Relaxed structures from a DFT study of these cases:
- bis(ethylcyclopentadienyl)ruthenium adsorbed on amorphous MoO3 with 4.1 OH per nm² (a model of molybdenum's native oxide)
- the reaction O-H* + Ru(EtCp)2 → O-Ru(EtCp)* + EtCpH (Ru(EtCp)2 = bis(ethylcyclopentadienyl)ruthenium) on amorphous MoO3 with 4.1 OH per nm² (a model of molybdenum's native oxide)
- the reaction Ru(EtCp)2 → C14H17Ru* + H* (by C-H scission; Ru(EtCp)2 = bis(ethylcyclopentadienyl)ruthenium) on amorphous MoO3 with 4.1 OH per nm² (a model of molybdenum's native oxide)

They can include metastable forms and reference structures, such as a clean host or a free molecule. Learned potentials proposed many of the starting structures, and made any amorphous part.

A slab (C14H24Mo24O75Ru), relaxed in r2SCAN+rVV10 with the first 43 atoms held:
138
Lattice="13 0 0 -6.5 11.2583 0 0 0 35" pbc="T T F"
O -2.15 4.494 6
O -0.95 9.185 7.228
O 8.567 1.091 7.396
Mo -2.117 4.834 7.626
O -1.539 6.527 7.747
O 6.435 5.624 7.984
O 9.152 5.327 8.115
O -0.499 4.086 8.322
O 10.257 3.019 8.43
O 5.812 8.746 8.506
O 2.169 2.164 8.592
O 3.189 4.625 8.637
Mo -1.074 8.255 8.609
O 0.763 7.199 8.722
Mo 8.962 1.84 8.828
O 2.924 8.847 8.979
O 7.749 3.328 9.081
Mo 7.602 5.463 9.164
O -2.623 8.65 9.317
O 4.824 2.537 9.488
Mo 2.947 3.269 9.6
O 0.022 9.267 9.84
O 9.829 0.616 9.915
O -0.38 1.605 9.936
O 7.693 7.056 9.885
Mo 1.635 8.255 9.87
Mo -0.29 3.282 9.985
O -5.095 9.765 10.029
O 7.378 1.193 10.089
Mo 6.277 8.704 10.109
O -2.503 11.09 10.23
Mo 6.331 2.698 10.397
O 1.331 3.843 10.587
O 6.424 4.612 10.554
O -1.199 6.78 10.633
O 5.244 7.024 10.683
O 5.21 9.742 10.908
Mo -3.538 9.984 10.949
O 9.081 5.018 10.977
O -1.529 3.874 11.064
O 2.178 7.141 11.236
O 3.85 4.557 11.278
O 2.118 9.838 11.312
O 3.039 2.05 11.453
Mo 9.026 0.25 11.624
O 9.09 2.45 11.692
Mo 4.908 5.762 11.885
O -2.704 8.593 11.983
O 5.968 2.436 12.053
Mo 9.683 4.037 12.269
Mo -1.504 7.233 12.258
O 7.141 8.288 12.363
O -4.086 10.897 12.35
O 10.329 0.195 12.663
O 0.161 7.738 12.773
O 7.552 0.524 12.853
O -2.133 5.747 12.94
O 0.856 2.01 13.037
Mo 2.771 1.691 13.135
O 6.146 5.159 13.071
O 3.901 6.657 13.087
Mo 1.946 7.017 13.208
O 11.108 3.082 13.507
O 4.549 0.728 13.615
O 8.619 4.38 13.608
O 1.438 5.503 13.741
O 3.325 3.096 13.874
Mo 6.283 1.164 13.99
Mo 7.1 8.378 14.099
Mo -0.525 2.236 14.251
O -1.88 8.005 14.471
O 6.548 2.836 14.625
O 2.158 8.065 14.552
O 5.67 9.232 14.674
O 7.238 6.72 14.845
O -4.49 9.172 14.757
O 11.949 0.701 14.91
O 2.17 0.778 14.941
Mo 6.765 4.751 14.872
H -2.225 10.712 14.975
H 2.83 9.402 15.07
O 6.567 0.208 15.342
O 3.3 10.235 15.372
O 0.051 3.198 15.538
O 5.35 4.988 15.709
H -0.854 4.608 15.93
H 8.537 6.829 15.919
O -2.461 10.36 15.857
O -1.56 5.261 16.145
Mo -2.455 8.344 16.058
O 8.049 4.581 16.214
H 1.534 5.681 16.175
Mo 4.865 10.389 16.282
O -3.602 6.819 16.403
Mo -4.384 11.043 16.429
H 2.44 3.169 16.518
O -6.112 10.651 16.631
O 10.22 2.874 16.679
Mo 9.858 4.55 16.848
C 2.328 5.38 16.84
C 2.806 4.047 17.024
H 10.666 1.405 17.142
O -1.172 8.071 17.089
O 4.868 9.056 17.299
O 10.916 0.476 17.43
O -3.846 9.28 17.386
O 2.461 0.865 17.664
C 3.065 6.238 17.707
H 2.942 7.307 17.801
H -4.549 8.743 17.768
H 6.249 6.912 17.881
C 3.833 4.084 18.015
H 6.777 5.278 18.303
H -0.452 3.247 18.358
H 4.39 3.23 18.375
C 4.006 5.444 18.435
O 9.806 4.85 18.502
C 6.373 6.207 18.707
H -0.719 5.902 18.82
Ru 1.956 4.761 18.892
C 0.02 3.81 19.15
C -0.118 5.212 19.391
C 5.025 5.963 19.396
H 7.102 6.609 19.414
H 4.66 6.895 19.836
C 0.925 3.276 20.117
H 1.242 2.247 20.174
H 5.162 5.251 20.216
C 0.707 5.54 20.508
H 0.827 6.524 20.937
C 1.351 4.344 20.97
H 3.908 3.246 21.117
H 2.833 2.152 21.983
C 3.312 3.131 22.024
C 2.282 4.249 22.136
H 2.785 5.213 22.261
H 3.983 3.136 22.883
H 1.683 4.102 23.043

A slab (C14H24Mo24O75Ru), relaxed in r2SCAN+rVV10 with the first 43 atoms held:
138
Lattice="13 0 0 -6.5 11.2583 0 0 0 35" pbc="T T F"
O -2.15 4.494 6
O -0.95 9.185 7.228
O 8.567 1.091 7.396
Mo -2.117 4.834 7.626
O -1.539 6.527 7.747
O 6.435 5.624 7.984
O 9.152 5.327 8.115
O -0.499 4.086 8.322
O 10.257 3.019 8.43
O 5.812 8.746 8.506
O 2.169 2.164 8.592
O 3.189 4.625 8.637
Mo -1.074 8.255 8.609
O 0.763 7.199 8.722
Mo 8.962 1.84 8.828
O 2.924 8.847 8.979
O 7.749 3.328 9.081
Mo 7.602 5.463 9.164
O -2.623 8.65 9.317
O 4.824 2.537 9.488
Mo 2.947 3.269 9.6
O 0.022 9.267 9.84
O 9.829 0.616 9.915
O -0.38 1.605 9.936
O 7.693 7.056 9.885
Mo 1.635 8.255 9.87
Mo -0.29 3.282 9.985
O -5.095 9.765 10.029
O 7.378 1.193 10.089
Mo 6.277 8.704 10.109
O -2.503 11.09 10.23
Mo 6.331 2.698 10.397
O 1.331 3.843 10.587
O 6.424 4.612 10.554
O -1.199 6.78 10.633
O 5.244 7.024 10.683
O 5.21 9.742 10.908
Mo -3.538 9.984 10.949
O 9.081 5.018 10.977
O -1.529 3.874 11.064
O 2.178 7.141 11.236
O 3.85 4.557 11.278
O 2.118 9.838 11.312
O 3.041 2.055 11.451
Mo 9.029 0.249 11.625
O 9.088 2.452 11.708
Mo 4.91 5.761 11.885
O -2.707 8.593 11.98
O 5.967 2.433 12.052
Mo 9.68 4.044 12.276
Mo -1.503 7.235 12.257
O -4.088 10.899 12.348
O 7.121 8.273 12.383
O 10.327 0.193 12.671
O 7.546 0.506 12.842
O 0.16 7.741 12.77
O -2.131 5.747 12.938
O 0.85 2.025 13.025
Mo 2.768 1.699 13.133
O 6.133 5.143 13.081
O 3.91 6.669 13.086
Mo 1.965 7.068 13.212
O 11.108 3.097 13.512
O 4.545 0.743 13.618
O 8.615 4.401 13.613
O 1.465 5.591 13.846
O 3.305 3.106 13.88
Mo 6.291 1.15 13.988
Mo 7.063 8.381 14.117
Mo -0.514 2.268 14.254
O -1.89 8.012 14.461
O 2.186 8.203 14.48
O 6.61 2.809 14.612
O 5.666 9.298 14.669
O -4.5 9.13 14.779
O 11.959 0.745 14.942
O 2.151 0.768 14.905
Mo 6.751 4.739 14.881
O 7.133 6.725 14.884
H -2.244 10.733 14.941
H 2.836 9.487 15.063
O 6.565 0.179 15.333
O 3.301 10.305 15.416
O 0.072 3.252 15.519
O 5.322 4.848 15.721
O -2.476 10.379 15.825
H -0.881 4.666 15.866
H 8.476 6.855 15.929
O -1.61 5.302 16.049
Mo -2.502 8.366 16.032
O 8.041 4.594 16.226
H 2.316 4.403 16.332
Mo 4.878 10.439 16.304
H 0.754 6.601 16.406
O -3.654 6.855 16.391
Mo -4.374 11.09 16.427
O 10.238 2.912 16.716
O -6.098 10.708 16.653
Mo 9.852 4.586 16.837
C 2.449 5.254 16.983
C 1.624 6.418 17.017
O -1.242 8.088 17.092
H 10.683 1.433 17.196
O 4.915 9.084 17.29
O -3.845 9.341 17.398
O 10.933 0.505 17.481
H 1.024 9.043 17.489
O 2.496 0.952 17.619
H -4.559 8.828 17.79
C 3.475 5.42 17.966
C 2.153 7.323 17.991
H 4.259 4.713 18.186
C 1.639 8.691 18.319
H -0.546 3.424 18.37
H 2.497 9.366 18.392
O 9.836 4.936 18.485
C 3.282 6.686 18.595
Ru 1.552 5.381 18.955
C 0.003 3.849 19.196
H 1.803 2.525 19.31
H 3.911 7.122 19.356
H -0.044 8.124 19.56
C 0.836 8.767 19.618
C 1.249 3.366 19.702
H -1.251 5.584 19.815
H 0.503 9.79 19.802
C -0.364 4.988 19.965
H 1.439 8.443 20.469
C 1.655 4.194 20.801
H 3.639 3.504 21.047
C 0.653 5.203 20.95
H 3.647 5.987 21.563
C 2.862 3.974 21.656
H 0.666 6 21.677
C 3.402 5.236 22.316
H 2.602 3.241 22.431
H 4.301 5.017 22.892
H 2.671 5.672 22.998

A slab (C14H24Mo24O75Ru), relaxed in r2SCAN+rVV10 with the first 43 atoms held:
138
Lattice="13 0 0 -6.5 11.2583 0 0 0 35" pbc="T T F"
O -2.15 4.494 6
O -0.95 9.185 7.228
O 8.567 1.091 7.396
Mo -2.117 4.834 7.626
O -1.539 6.527 7.747
O 6.435 5.624 7.984
O 9.152 5.327 8.115
O -0.499 4.086 8.322
O 10.257 3.019 8.43
O 5.812 8.746 8.506
O 2.169 2.164 8.592
O 3.189 4.625 8.637
Mo -1.074 8.255 8.609
O 0.763 7.199 8.722
Mo 8.962 1.84 8.828
O 2.924 8.847 8.979
O 7.749 3.328 9.081
Mo 7.602 5.463 9.164
O -2.623 8.65 9.317
O 4.824 2.537 9.488
Mo 2.947 3.269 9.6
O 0.022 9.267 9.84
O 9.829 0.616 9.915
O -0.38 1.605 9.936
O 7.693 7.056 9.885
Mo 1.635 8.255 9.87
Mo -0.29 3.282 9.985
O -5.095 9.765 10.029
O 7.378 1.193 10.089
Mo 6.277 8.704 10.109
O -2.503 11.09 10.23
Mo 6.331 2.698 10.397
O 1.331 3.843 10.587
O 6.424 4.612 10.554
O -1.199 6.78 10.633
O 5.244 7.024 10.683
O 5.21 9.742 10.908
Mo -3.538 9.984 10.949
O 9.081 5.018 10.977
O -1.529 3.874 11.064
O 2.178 7.141 11.236
O 3.85 4.557 11.278
O 2.118 9.838 11.312
O 3.016 2.058 11.43
Mo 9.027 0.25 11.624
O 9.086 2.445 11.695
Mo 4.905 5.764 11.89
O -2.707 8.588 11.997
O 5.998 2.452 12.058
Mo 9.679 4.035 12.27
Mo -1.511 7.228 12.26
O -4.103 10.899 12.335
O 7.15 8.271 12.38
O 10.326 0.188 12.669
O 0.153 7.752 12.769
O 7.555 0.498 12.88
O -2.136 5.733 12.93
O 0.829 1.974 13.039
Mo 2.751 1.708 13.116
O 6.134 5.144 13.08
O 3.898 6.658 13.088
Mo 1.938 7.058 13.206
O 4.56 0.815 13.471
O 11.088 3.076 13.508
O 8.609 4.383 13.604
O 1.45 5.565 13.808
O 3.263 3.13 13.856
Mo 6.25 1.157 13.953
Mo 7.138 8.368 14.115
Mo -0.547 2.222 14.252
O -1.859 7.919 14.519
O 2.197 8.157 14.5
O 6.592 2.797 14.61
O 5.737 9.26 14.698
O -4.425 9.134 14.75
O 2.288 0.742 14.9
O 11.938 0.69 14.93
Mo 6.782 4.731 14.875
O 7.209 6.704 14.879
H 2.909 9.39 15.131
O 6.371 0.165 15.343
O 0.056 3.18 15.522
O 3.377 10.186 15.529
O 5.351 4.863 15.718
H -1.51 10.728 15.76
H -0.828 4.606 15.951
H 3.252 6.158 16.004
H 8.523 6.782 15.952
O -2.357 10.266 16.002
O -1.571 5.224 16.137
Mo -2.444 8.271 16.103
O 8.052 4.55 16.223
Mo 4.981 10.402 16.348
H 2.897 3.526 16.446
O -3.623 6.765 16.442
Mo -4.261 11.043 16.407
O -6.007 10.734 16.606
O 10.217 2.824 16.668
C 2.662 5.722 16.793
Mo 9.87 4.501 16.862
C 2.473 4.33 17.03
O -1.183 7.953 17.148
H 1.185 8.294 17.094
H 10.736 1.39 17.202
O 5.105 9.065 17.361
O -3.901 9.226 17.37
O 11.026 0.478 17.505
O 2.609 0.895 17.607
H 6.116 3.331 17.628
H 2.857 8.352 17.605
H -4.674 8.72 17.645
C 1.952 6.459 17.795
C 1.876 7.951 17.869
H 6.202 6.108 18.066
C 1.658 4.186 18.192
O 9.837 4.773 18.522
H 6.095 1.074 18.599
H 1.34 3.252 18.629
C 6.157 3.23 18.715
Ru 3.501 5.233 18.742
C 1.331 5.497 18.659
H 4.523 1.818 18.903
C 5.612 5.771 18.906
H 7.223 3.284 18.977
C 5.588 1.881 19.131
C 1.432 8.491 19.219
H 1.448 9.582 19.218
C 5.475 4.41 19.333
H 0.726 5.724 19.524
H 0.414 8.176 19.454
H 4.744 7.675 19.695
C 4.84 6.603 19.772
H 2.09 8.143 20.019
H 5.72 1.704 20.2
C 4.594 4.408 20.461
C 4.206 5.755 20.734
H 4.273 3.537 21.01
H 3.547 6.075 21.527

A slab (C14H24Mo24O75Ru), relaxed in r2SCAN+rVV10 with the first 43 atoms held:
138
Lattice="13 0 0 -6.5 11.2583 0 0 0 35" pbc="T T F"
O -2.15 4.494 6
O -0.95 9.185 7.228
O 8.567 1.091 7.396
Mo -2.117 4.834 7.626
O -1.539 6.527 7.747
O 6.435 5.624 7.984
O 9.152 5.327 8.115
O -0.499 4.086 8.322
O 10.257 3.019 8.43
O 5.812 8.746 8.506
O 2.169 2.164 8.592
O 3.189 4.625 8.637
Mo -1.074 8.255 8.609
O 0.763 7.199 8.722
Mo 8.962 1.84 8.828
O 2.924 8.847 8.979
O 7.749 3.328 9.081
Mo 7.602 5.463 9.164
O -2.623 8.65 9.317
O 4.824 2.537 9.488
Mo 2.947 3.269 9.6
O 0.022 9.267 9.84
O 9.829 0.616 9.915
O -0.38 1.605 9.936
O 7.693 7.056 9.885
Mo 1.635 8.255 9.87
Mo -0.29 3.282 9.985
O -5.095 9.765 10.029
O 7.378 1.193 10.089
Mo 6.277 8.704 10.109
O -2.503 11.09 10.23
Mo 6.331 2.698 10.397
O 1.331 3.843 10.587
O 6.424 4.612 10.554
O -1.199 6.78 10.633
O 5.244 7.024 10.683
O 5.21 9.742 10.908
Mo -3.538 9.984 10.949
O 9.081 5.018 10.977
O -1.529 3.874 11.064
O 2.178 7.141 11.236
O 3.85 4.557 11.278
O 2.118 9.838 11.312
O 3.016 2.053 11.428
Mo 9.034 0.248 11.627
O 9.098 2.444 11.686
Mo 4.895 5.771 11.897
O -2.713 8.582 11.999
O 6.003 2.448 12.059
Mo 9.68 4.033 12.266
Mo -1.514 7.226 12.259
O -4.097 10.895 12.34
O 7.164 8.29 12.41
O 10.334 0.184 12.673
O 0.146 7.769 12.761
O 7.571 0.505 12.875
O -2.134 5.729 12.934
O 0.819 1.925 13.035
Mo 2.758 1.705 13.11
O 6.115 5.181 13.076
O 3.876 6.671 13.099
Mo 1.936 7.084 13.202
O 4.544 0.846 13.49
O 11.086 3.054 13.516
O 8.591 4.368 13.59
O 1.434 5.603 13.827
O 3.21 3.15 13.85
Mo 6.262 1.15 13.96
Mo 7.158 8.372 14.145
Mo -0.547 2.196 14.248
O -1.862 7.919 14.533
O 2.192 8.202 14.487
O 6.622 2.744 14.636
O 5.752 9.255 14.745
O -4.411 9.15 14.786
O 2.29 0.75 14.919
Mo 6.813 4.744 14.88
O 7.243 6.716 14.916
O 11.944 0.678 14.964
H 2.931 9.405 15.134
O 6.369 0.111 15.325
O 0.08 3.178 15.494
O 3.398 10.163 15.602
H -1.491 10.723 15.731
O 5.4 4.802 15.774
H 3.233 6.188 15.848
H -0.857 4.586 15.895
H 8.56 6.781 15.986
O -2.341 10.273 16.01
O -1.571 5.212 16.147
Mo -2.424 8.276 16.123
H 2.82 3.553 16.173
O 8.153 4.499 16.24
Mo 5.016 10.39 16.39
Mo -4.232 11.054 16.42
O -3.6 6.797 16.501
C 2.665 5.729 16.641
O -5.975 10.738 16.643
O 10.317 2.785 16.783
C 2.424 4.333 16.806
Mo 9.893 4.458 16.913
H 1.264 8.271 17.087
H 10.791 1.401 17.249
O -1.142 7.976 17.157
O 5.147 9.057 17.421
O -3.865 9.25 17.407
O 11.07 0.467 17.542
O 2.654 0.919 17.615
H 2.934 8.322 17.599
H 6.338 3.328 17.655
C 2.02 6.426 17.71
H -4.643 8.737 17.65
C 1.956 7.909 17.854
C 1.678 4.136 17.999
H 6.313 6.096 18.081
H 1.351 3.185 18.389
Ru 3.593 5.107 18.519
H 6.361 1.073 18.628
O 9.822 4.789 18.57
C 1.427 5.426 18.557
C 6.312 3.222 18.742
H 4.739 1.728 18.838
C 5.667 5.743 18.871
C 5.784 1.849 19.131
H 7.359 3.337 19.058
C 1.497 8.398 19.218
C 5.563 4.376 19.319
H 1.513 9.487 19.25
H 0.476 8.076 19.427
H 0.877 5.621 19.465
H 4.645 7.603 19.546
C 4.786 6.539 19.653
H 2.146 8.03 20.018
H 5.862 1.678 20.206
C 4.585 4.334 20.354
C 4.103 5.664 20.56
H 4.261 3.452 20.881
H 3.351 5.955 21.278

A slab (C7H14Mo24O75Ru), relaxed in r2SCAN+rVV10 with the first 43 atoms held:
121
Lattice="13 0 0 -6.5 11.2583 0 0 0 35" pbc="T T F"
O -2.15 4.494 6
O -0.95 9.185 7.228
O 8.567 1.091 7.396
Mo -2.117 4.834 7.626
O -1.539 6.527 7.747
O 6.435 5.624 7.984
O 9.152 5.327 8.115
O -0.499 4.086 8.322
O 10.257 3.019 8.43
O 5.812 8.746 8.506
O 2.169 2.164 8.592
O 3.189 4.625 8.637
Mo -1.074 8.255 8.609
O 0.763 7.199 8.722
Mo 8.962 1.84 8.828
O 2.924 8.847 8.979
O 7.749 3.328 9.081
Mo 7.602 5.463 9.164
O -2.623 8.65 9.317
O 4.824 2.537 9.488
Mo 2.947 3.269 9.6
O 0.022 9.267 9.84
O 9.829 0.616 9.915
O -0.38 1.605 9.936
O 7.693 7.056 9.885
Mo 1.635 8.255 9.87
Mo -0.29 3.282 9.985
O -5.095 9.765 10.029
O 7.378 1.193 10.089
Mo 6.277 8.704 10.109
O -2.503 11.09 10.23
Mo 6.331 2.698 10.397
O 1.331 3.843 10.587
O 6.424 4.612 10.554
O -1.199 6.78 10.633
O 5.244 7.024 10.683
O 5.21 9.742 10.908
Mo -3.538 9.984 10.949
O 9.081 5.018 10.977
O -1.529 3.874 11.064
O 2.178 7.141 11.236
O 3.85 4.557 11.278
O 2.118 9.838 11.312
O 3.035 2.057 11.447
Mo 9.029 0.249 11.624
O 9.09 2.45 11.701
Mo 4.907 5.762 11.886
O -2.708 8.591 11.979
O 5.971 2.44 12.055
Mo 9.676 4.041 12.277
Mo -1.505 7.229 12.257
O 7.151 8.288 12.343
O -4.087 10.912 12.342
O 10.327 0.188 12.667
O 7.549 0.519 12.848
O 0.16 7.731 12.762
O -2.133 5.74 12.943
Mo 2.776 1.715 13.134
O 0.889 2.128 13.092
O 6.123 5.135 13.091
O 3.913 6.665 13.08
Mo 1.953 7.049 13.217
O 11.084 3.071 13.539
O 4.568 0.711 13.603
O 8.601 4.388 13.605
O 1.472 5.56 13.841
O 3.406 3.089 13.867
Mo 6.292 1.166 13.986
Mo 7.096 8.391 14.077
Mo -0.531 2.257 14.289
O -1.853 8.007 14.428
O 2.183 8.166 14.489
O 6.561 2.842 14.63
O 5.669 9.248 14.622
O 7.215 6.724 14.827
O -4.486 9.169 14.752
O 12.002 0.679 14.854
O 2.175 0.772 14.893
Mo 6.75 4.749 14.893
H -2.21 10.739 14.898
H 2.841 9.542 15.085
O 6.581 0.221 15.342
O 3.261 10.365 15.445
O -0.096 3.158 15.68
O 5.345 4.958 15.754
H 8.528 6.879 15.767
O -2.427 10.378 15.786
Mo -2.437 8.383 16.003
H -1.001 4.544 16.153
O 8.024 4.601 16.237
O -3.639 6.888 16.307
Mo 4.89 10.383 16.297
O -1.636 5.262 16.385
Mo -4.34 11.055 16.39
O -6.048 10.663 16.645
Mo 9.699 4.831 17.116
O -1.177 8.086 17.052
O 4.881 8.976 17.221
O 10.118 3.141 17.435
O -3.791 9.314 17.375
O 11.094 0.424 17.467
O 2.562 0.889 17.606
H -4.511 8.765 17.705
Ru 11.392 2.067 18.488
H 1.248 2.312 18.546
O 9.485 5.458 18.669
H -0.233 4.563 18.76
C 0.379 2.439 19.174
C -0.41 3.639 19.292
H -5.624 11.025 19.277
H 4.993 10.238 19.684
C -0.184 1.433 20.012
C 0.322 0.038 20.179
C -1.485 3.369 20.176
H -2.291 4.044 20.422
C 5.742 10.263 20.476
C 11.619 1.992 20.58
H 6.181 9.268 20.551
H 1.061 0.05 20.99
H 10.92 1.475 21.221
H 5.238 10.47 21.422

A slab (C14H24Mo24O75Ru), relaxed in r2SCAN+rVV10 with the first 43 atoms held:
138
Lattice="13 0 0 -6.5 11.2583 0 0 0 35" pbc="T T F"
O -2.15 4.494 6
O -0.95 9.185 7.228
O 8.567 1.091 7.396
Mo -2.117 4.834 7.626
O -1.539 6.527 7.747
O 6.435 5.624 7.984
O 9.152 5.327 8.115
O -0.499 4.086 8.322
O 10.257 3.019 8.43
O 5.812 8.746 8.506
O 2.169 2.164 8.592
O 3.189 4.625 8.637
Mo -1.074 8.255 8.609
O 0.763 7.199 8.722
Mo 8.962 1.84 8.828
O 2.924 8.847 8.979
O 7.749 3.328 9.081
Mo 7.602 5.463 9.164
O -2.623 8.65 9.317
O 4.824 2.537 9.488
Mo 2.947 3.269 9.6
O 0.022 9.267 9.84
O 9.829 0.616 9.915
O -0.38 1.605 9.936
O 7.693 7.056 9.885
Mo 1.635 8.255 9.87
Mo -0.29 3.282 9.985
O -5.095 9.765 10.029
O 7.378 1.193 10.089
Mo 6.277 8.704 10.109
O -2.503 11.09 10.23
Mo 6.331 2.698 10.397
O 1.331 3.843 10.587
O 6.424 4.612 10.554
O -1.199 6.78 10.633
O 5.244 7.024 10.683
O 5.21 9.742 10.908
Mo -3.538 9.984 10.949
O 9.081 5.018 10.977
O -1.529 3.874 11.064
O 2.178 7.141 11.236
O 3.85 4.557 11.278
O 2.118 9.838 11.312
O 3.041 2.053 11.458
Mo 9.025 0.252 11.628
O 9.082 2.456 11.715
Mo 4.92 5.754 11.885
O -2.697 8.601 12.007
O 5.968 2.427 12.05
Mo 9.665 4.048 12.288
Mo -1.497 7.234 12.251
O -4.09 10.892 12.349
O 7.124 8.27 12.432
O 10.324 0.197 12.674
O 7.548 0.509 12.838
O 0.156 7.725 12.789
O 0.84 2.023 13.022
O -2.141 5.764 12.951
Mo 2.773 1.723 13.144
O 6.116 5.134 13.07
O 3.93 6.696 13.09
Mo 2.017 7.125 13.198
O 11.102 3.11 13.509
O 8.595 4.409 13.618
O 4.515 0.789 13.658
O 3.264 3.158 13.864
O 1.526 5.693 13.945
Mo 6.294 1.138 14.005
Mo 7.073 8.377 14.161
Mo -0.513 2.294 14.25
O 2.232 8.361 14.369
O -1.88 8.061 14.53
O 6.625 2.756 14.656
O 5.716 9.34 14.713
O -4.419 9.055 14.847
O 2.12 0.829 14.946
Mo 6.713 4.742 14.915
O 7.045 6.743 14.921
O 11.96 0.785 14.967
H 2.873 9.601 15.004
H -2.267 10.912 15.09
O 6.552 0.113 15.316
O 3.333 10.385 15.434
O 0.076 3.305 15.496
O 5.272 4.818 15.741
H -0.98 4.657 15.845
H 0.392 6.531 15.803
Mo -2.723 8.459 15.94
O -1.691 5.305 16.048
O -2.511 10.53 15.958
H 8.417 6.819 16.163
O 8.038 4.575 16.3
Mo 4.888 10.512 16.356
O -3.685 6.865 16.541
Mo -4.39 11.226 16.511
H 2.918 6.705 16.719
C 0.72 7.075 16.67
O -6.118 10.789 16.702
O 10.251 2.901 16.753
Mo 9.805 4.568 16.903
H 10.663 1.509 17.221
C 2.053 7.181 17.159
O -1.342 8.271 17.302
O 4.889 9.135 17.325
H 3.4 4.146 17.374
O 10.916 0.566 17.522
C -0.099 7.938 17.477
O -3.933 9.459 17.463
O 2.416 1.136 17.678
H 0.767 3.388 17.824
H -4.68 9 17.861
H -0.403 10.882 18.068
H 5.6 4.781 18.347
C 2.039 8.011 18.326
C 3.536 4.165 18.458
H 4.482 6.126 18.545
O 9.845 4.888 18.566
C 0.7 8.431 18.58
H 1.245 11.122 18.647
H 3.787 3.135 18.733
C 0.952 3.99 18.701
H -0.692 6.212 18.678
Ru 0.888 6.21 18.69
C 4.681 5.093 18.841
H 2.9 8.283 18.918
C 0.235 10.841 18.952
C 2.23 4.478 19.115
H -1.078 4.224 19.604
C -0.02 4.44 19.638
C 0.219 9.436 19.567
H 6.375 0.32 19.67
H 4.865 5.077 19.918
H -0.799 9.179 19.872
C 2.024 5.251 20.308
H 0.846 9.401 20.461
C 0.64 5.232 20.638
H 2.791 5.772 20.86
H 0.175 5.701 21.49

A slab (C14H24Mo24O75Ru), relaxed in r2SCAN+rVV10 with the first 43 atoms held:
138
Lattice="13 0 0 -6.5 11.2583 0 0 0 35" pbc="T T F"
O -2.15 4.494 6
O -0.95 9.185 7.228
O 8.567 1.091 7.396
Mo -2.117 4.834 7.626
O -1.539 6.527 7.747
O 6.435 5.624 7.984
O 9.152 5.327 8.115
O -0.499 4.086 8.322
O 10.257 3.019 8.43
O 5.812 8.746 8.506
O 2.169 2.164 8.592
O 3.189 4.625 8.637
Mo -1.074 8.255 8.609
O 0.763 7.199 8.722
Mo 8.962 1.84 8.828
O 2.924 8.847 8.979
O 7.749 3.328 9.081
Mo 7.602 5.463 9.164
O -2.623 8.65 9.317
O 4.824 2.537 9.488
Mo 2.947 3.269 9.6
O 0.022 9.267 9.84
O 9.829 0.616 9.915
O -0.38 1.605 9.936
O 7.693 7.056 9.885
Mo 1.635 8.255 9.87
Mo -0.29 3.282 9.985
O -5.095 9.765 10.029
O 7.378 1.193 10.089
Mo 6.277 8.704 10.109
O -2.503 11.09 10.23
Mo 6.331 2.698 10.397
O 1.331 3.843 10.587
O 6.424 4.612 10.554
O -1.199 6.78 10.633
O 5.244 7.024 10.683
O 5.21 9.742 10.908
Mo -3.538 9.984 10.949
O 9.081 5.018 10.977
O -1.529 3.874 11.064
O 2.178 7.141 11.236
O 3.85 4.557 11.278
O 2.118 9.838 11.312
O 3.046 2.051 11.463
Mo 9.034 0.249 11.629
O 9.088 2.458 11.727
Mo 4.917 5.756 11.885
O -2.701 8.597 12.002
O 5.973 2.428 12.05
Mo 9.668 4.052 12.294
Mo -1.495 7.238 12.251
O -4.091 10.895 12.347
O 7.1 8.271 12.438
O 10.333 0.187 12.674
O 7.563 0.513 12.845
O 0.157 7.747 12.772
O -2.13 5.764 12.963
O 0.883 2.059 13.077
O 6.119 5.133 13.07
O 3.928 6.69 13.088
Mo 2.808 1.716 13.153
Mo 2.018 7.157 13.196
O 11.138 3.13 13.488
O 4.544 0.749 13.633
O 8.617 4.41 13.643
O 3.342 3.14 13.865
Mo 6.301 1.135 14.003
O 1.517 5.759 13.999
Mo 7.108 8.364 14.169
Mo -0.492 2.335 14.275
O 2.261 8.436 14.305
O -1.864 8.021 14.506
O 6.579 2.769 14.65
O -4.371 9.047 14.784
O 5.763 9.316 14.781
O 12.004 0.8 14.938
Mo 6.666 4.735 14.918
O 7.124 6.714 14.922
O 2.215 0.81 14.966
H 2.911 9.618 15.016
H -2.144 10.839 15.169
O 6.568 0.128 15.327
O 0.081 3.333 15.547
O 3.392 10.382 15.461
O 5.233 4.882 15.739
H 0.631 6.898 15.835
H 8.556 6.618 15.918
Mo -2.67 8.387 15.95
O -2.438 10.444 16.011
H -0.719 4.537 16.268
O -3.546 6.593 16.311
O 10.293 3.016 16.402
O 7.946 4.495 16.359
Mo 4.942 10.547 16.375
Mo -4.325 11.175 16.51
O -1.314 5.232 16.674
C 0.83 7.437 16.746
O -6.074 10.823 16.697
Mo 9.696 4.555 16.924
H 3.058 7.433 16.905
H 10.736 1.568 17.091
C 2.103 7.731 17.311
H -0.766 5.686 17.386
O -1.482 8.055 17.383
O 4.937 9.234 17.423
O -3.995 9.319 17.386
O 10.97 0.675 17.473
H 3.375 4.264 17.581
C -0.155 8.047 17.591
O 2.53 1.033 17.707
H -4.793 8.906 17.734
H 0.751 3.678 17.962
H -1.002 10.941 18.259
H 5.568 4.98 18.485
C 1.893 8.492 18.503
O 9.629 4.532 18.6
H 4.435 6.333 18.59
C 3.502 4.374 18.661
Ru 0.975 6.534 18.729
C 0.489 8.681 18.704
C 0.908 4.335 18.806
H 7.051 0.168 18.938
H 3.75 3.373 19.035
C 4.65 5.328 18.961
H 2.67 8.864 19.155
C -0.407 10.957 19.174
C 2.19 4.773 19.26
H -1.159 4.669 19.625
C -0.097 4.858 19.682
C -0.2 9.537 19.712
H 5.577 0.32 19.907
H 4.842 5.398 20.034
H -1.167 9.091 19.959
C 1.964 5.583 20.42
H 0.389 9.56 20.632
C 0.559 5.639 20.678
H 2.727 6.085 20.995
H 0.082 6.167 21.489
